Relaxed structures: P63/mmc MoSe2(0001) on P-6c2 BaTiSi3O9(0001)

8 cells of MoSe2(0001) on 2 of BaTiSi3O9(0001), with [11-20] along [11-20]; the film is strained by +0.2% and +0.2% in the plane and +0.2% along its normal. The learned potential PET-MAD placed the film on the substrate, for up to three pairs of terminations. DFT then relaxed up to 6 Å on each side of the interface, with the rest of the substrate held and the rest of the film rigid, and the same atoms of each slab alone.

The strained slab of P63/mmc MoSe2(0001) alone (32 Mo and 64 Se atoms), relaxed in r2SCAN+rVV10:
96
Lattice="6.6303 0 0 0 11.4841 0 0 0 38.4" pbc="T T F"
Se 0.187 0.072 7.665
Se 3.502 0.072 7.665
Se 1.845 2.943 7.665
Se 5.16 2.943 7.665
Se 0.187 5.815 7.665
Se 3.503 5.815 7.665
Se 1.845 8.685 7.665
Se 5.16 8.685 7.665
Mo 1.845 1.029 9.319
Mo 5.16 1.029 9.319
Mo 0.187 3.9 9.319
Mo 3.503 3.9 9.319
Mo 1.845 6.771 9.319
Mo 5.16 6.771 9.319
Mo 0.187 9.643 9.319
Mo 3.503 9.643 9.319
Se 0.187 0.072 10.972
Se 3.503 0.072 10.972
Se 1.845 2.944 10.972
Se 5.16 2.944 10.972
Se 0.187 5.815 10.972
Se 3.503 5.815 10.972
Se 1.845 8.686 10.972
Se 5.16 8.686 10.972
Se 0.188 1.991 14.23
Se 3.503 1.991 14.23
Se 1.846 4.862 14.23
Se 5.161 4.862 14.23
Se 0.188 7.733 14.23
Se 3.503 7.733 14.23
Se 1.846 10.604 14.23
Se 5.161 10.604 14.23
Mo 1.846 1.034 15.888
Mo 5.161 1.034 15.888
Mo 0.189 3.905 15.888
Mo 3.504 3.905 15.888
Mo 1.846 6.776 15.888
Mo 5.161 6.776 15.888
Mo 0.189 9.647 15.888
Mo 3.504 9.647 15.888
Se 0.187 1.992 17.547
Se 3.503 1.992 17.547
Se 1.845 4.863 17.547
Se 5.16 4.863 17.547
Se 0.187 7.734 17.547
Se 3.503 7.734 17.547
Se 1.845 10.605 17.547
Se 5.16 10.605 17.547
Se 1.845 1.033 20.803
Se 5.16 1.033 20.803
Se 0.187 3.904 20.803
Se 3.502 3.904 20.803
Se 1.845 6.775 20.803
Se 5.16 6.775 20.803
Se 0.187 9.646 20.803
Se 3.502 9.646 20.803
Mo 0.187 1.99 22.46
Mo 3.502 1.99 22.46
Mo 1.844 4.861 22.46
Mo 5.16 4.861 22.46
Mo 0.187 7.732 22.46
Mo 3.502 7.732 22.46
Mo 1.844 10.603 22.46
Mo 5.16 10.603 22.46
Se 1.845 1.033 24.117
Se 5.161 1.033 24.117
Se 0.188 3.904 24.117
Se 3.503 3.904 24.117
Se 1.845 6.775 24.117
Se 5.161 6.775 24.117
Se 0.188 9.646 24.117
Se 3.503 9.646 24.117
Se 0.189 1.996 27.409
Se 3.504 1.996 27.409
Se 1.847 4.867 27.409
Se 5.162 4.867 27.409
Se 0.189 7.739 27.409
Se 3.504 7.739 27.409
Se 1.847 10.61 27.409
Se 5.162 10.61 27.409
Mo 1.847 1.04 29.057
Mo 5.162 1.04 29.057
Mo 0.19 3.911 29.057
Mo 3.505 3.911 29.057
Mo 1.847 6.782 29.057
Mo 5.162 6.782 29.057
Mo 0.19 9.653 29.057
Mo 3.505 9.653 29.057
Se 0.19 1.998 30.71
Se 3.505 1.998 30.71
Se 1.847 4.869 30.71
Se 5.163 4.869 30.71
Se 0.19 7.74 30.71
Se 3.505 7.74 30.71
Se 1.847 10.611 30.71
Se 5.163 10.611 30.71

The interface (8 Ba, 32 Mo, 72 O, 64 Se, 24 Si and 8 Ti atoms), relaxed in r2SCAN+rVV10:
208
Lattice="6.6303 0 0 0 11.4841 0 0 0 57.6" pbc="T T F"
O 3.554 8.343 6.503
O 2.045 10.373 6.539
O 0.814 4.383 6.571
O 0.05 8.93 6.759
O 4.035 0.844 6.925
O 5.469 6.7 6.91
O 1.56 1.617 6.995
O 3.432 3.437 7.042
Si 1.844 8.667 7.034
Si 5.13 8.36 7.094
O 1.502 6.851 7.159
Si 2.491 0.216 7.304
Si 1.742 3.242 7.316
Si 0.216 5.853 7.287
Si 4.442 2.274 7.494
O 5.651 2.464 8.435
O 4.833 9.119 8.567
O 6.265 5.265 8.696
O 2.113 8.742 8.655
O 1.713 3.599 8.869
O 2.567 11.393 8.876
Ba 3.454 5.965 9.305
Ba 0.005 11.218 9.691
Ti 3.322 9.61 9.756
Ti 0.069 3.872 9.906
O 5.024 3.901 10.842
O 0.674 2.356 10.91
O 0.936 5.13 10.939
O 4.02 8.14 10.878
O 4.236 10.914 10.883
O 1.758 9.71 10.955
Si 3.813 0.252 12.216
O 2.268 0.796 12.216
O 4.807 1.566 12.216
Si 1.627 2.313 12.216
Si 4.505 3.176 12.216
O 2.871 3.38 12.216
Si 0.498 5.994 12.216
O 5.583 6.538 12.216
O 1.492 7.308 12.216
Si 4.942 8.056 12.216
Si 1.19 8.918 12.216
O 6.186 9.122 12.216
O 0.747 2.409 13.558
O 5.028 3.89 13.558
O 0.855 5.185 13.558
O 4.062 8.151 13.558
O 1.713 9.633 13.558
O 4.171 10.927 13.558
Ba 0 0 14.662
Ti 0 3.828 14.662
Ba 3.315 5.742 14.662
Ti 3.315 9.57 14.662
O 5.883 2.409 15.766
O 1.603 3.89 15.766
O 5.775 5.185 15.766
O 2.568 8.151 15.766
O 4.918 9.633 15.766
O 2.46 10.927 15.766
Si 2.817 0.252 17.108
O 4.362 0.796 17.108
O 1.823 1.566 17.108
Si 5.003 2.313 17.108
Si 2.125 3.176 17.108
O 3.76 3.38 17.108
Si 6.132 5.994 17.108
O 1.047 6.538 17.108
O 5.138 7.308 17.108
Si 1.688 8.056 17.108
Si 5.44 8.918 17.108
O 0.445 9.122 17.108
O 5.883 2.409 18.45
O 1.603 3.89 18.45
O 5.775 5.185 18.45
O 2.568 8.151 18.45
O 4.918 9.633 18.45
O 2.46 10.927 18.45
Ba 0 0 19.554
Ti 0 3.828 19.554
Ba 3.315 5.742 19.554
Ti 3.315 9.57 19.554
O 0.792 2.303 20.493
O 4.078 8.076 20.562
O 0.94 5.104 20.709
O 1.727 9.671 20.661
O 5.145 3.907 20.753
O 4.128 10.864 20.816
O 2.871 3.36 21.741
Si 1.592 2.364 21.885
O 5.685 6.476 21.934
O 1.53 7.34 21.898
Si 4.998 7.944 21.857
Si 1.138 8.917 21.941
O 6.15 9.09 21.871
Si 4.466 3.198 22.023
Si 0.622 5.968 22.029
Si 3.791 0.298 22.097
O 2.245 0.838 22.129
O 4.807 1.581 22.051
O 0.635 2.643 23.114
O 4.102 8.048 23.203
O 1.009 5.312 23.439
O 1.573 9.593 23.356
O 4.733 3.873 23.457
O 4.14 11.081 23.552
Ti 3.287 9.45 24.075
Ba 6.619 0.693 24.527
Ti 6.354 4.153 24.467
Ba 3.374 5.997 24.843
O 5.666 5.463 25.404
O 0.004 2.858 25.634
O 3.222 8.835 25.625
Se 1.79 7.454 28.048
Se 5.131 7.466 28.046
Se 0.149 10.343 28.04
Se 1.817 1.721 28.066
Se 5.107 1.715 28.065
Se 0.16 4.597 28.06
Se 3.462 4.579 28.063
Se 3.469 10.378 28.071
Mo 0.148 0.769 29.708
Mo 3.464 0.773 29.745
Mo 1.797 3.637 29.72
Mo 5.138 3.637 29.703
Mo 0.145 6.503 29.716
Mo 3.466 6.514 29.696
Mo 1.813 9.382 29.69
Mo 5.118 9.382 29.699
Se 0.153 10.331 31.349
Se 1.794 1.727 31.38
Se 5.134 1.732 31.375
Se 0.148 4.597 31.376
Se 3.471 4.601 31.355
Se 1.811 7.47 31.353
Se 5.115 7.471 31.358
Se 3.463 10.325 31.369
Se 0.162 0.761 34.592
Se 3.477 0.761 34.592
Se 1.819 3.632 34.592
Se 5.134 3.632 34.592
Se 0.162 6.503 34.592
Se 3.477 6.503 34.592
Se 1.819 9.374 34.592
Se 5.134 9.374 34.592
Mo 1.819 1.719 36.251
Mo 5.135 1.719 36.251
Mo 0.162 4.59 36.251
Mo 3.477 4.59 36.251
Mo 1.819 7.461 36.251
Mo 5.135 7.461 36.251
Mo 0.162 10.332 36.251
Mo 3.477 10.332 36.251
Se 0.161 0.761 37.909
Se 3.476 0.761 37.909
Se 1.818 3.632 37.909
Se 5.133 3.632 37.909
Se 0.161 6.503 37.909
Se 3.476 6.503 37.909
Se 1.818 9.374 37.909
Se 5.133 9.374 37.909
Se 1.818 1.72 41.165
Se 5.133 1.72 41.165
Se 0.16 4.591 41.165
Se 3.475 4.591 41.165
Se 1.818 7.462 41.165
Se 5.133 7.462 41.165
Se 0.16 10.333 41.165
Se 3.475 10.333 41.165
Mo 0.16 0.763 42.822
Mo 3.475 0.763 42.822
Mo 1.818 3.634 42.822
Mo 5.133 3.634 42.822
Mo 0.16 6.505 42.822
Mo 3.475 6.505 42.822
Mo 1.818 9.376 42.822
Mo 5.133 9.376 42.822
Se 1.819 1.72 44.479
Se 5.134 1.72 44.479
Se 0.161 4.591 44.479
Se 3.476 4.591 44.479
Se 1.819 7.462 44.479
Se 5.134 7.462 44.479
Se 0.161 10.333 44.479
Se 3.476 10.333 44.479
Se 0.162 0.756 47.771
Se 3.478 0.756 47.771
Se 1.82 3.627 47.771
Se 5.135 3.627 47.771
Se 0.162 6.498 47.771
Se 3.478 6.498 47.771
Se 1.82 9.369 47.771
Se 5.135 9.369 47.771
Mo 1.82 1.713 49.419
Mo 5.136 1.713 49.419
Mo 0.163 4.584 49.419
Mo 3.478 4.584 49.419
Mo 1.82 7.455 49.419
Mo 5.136 7.455 49.419
Mo 0.163 10.326 49.419
Mo 3.478 10.326 49.419
Se 0.163 0.755 51.073
Se 3.478 0.755 51.073
Se 1.821 3.626 51.073
Se 5.136 3.626 51.073
Se 0.163 6.497 51.073
Se 3.478 6.497 51.073
Se 1.821 9.368 51.073
Se 5.136 9.368 51.073
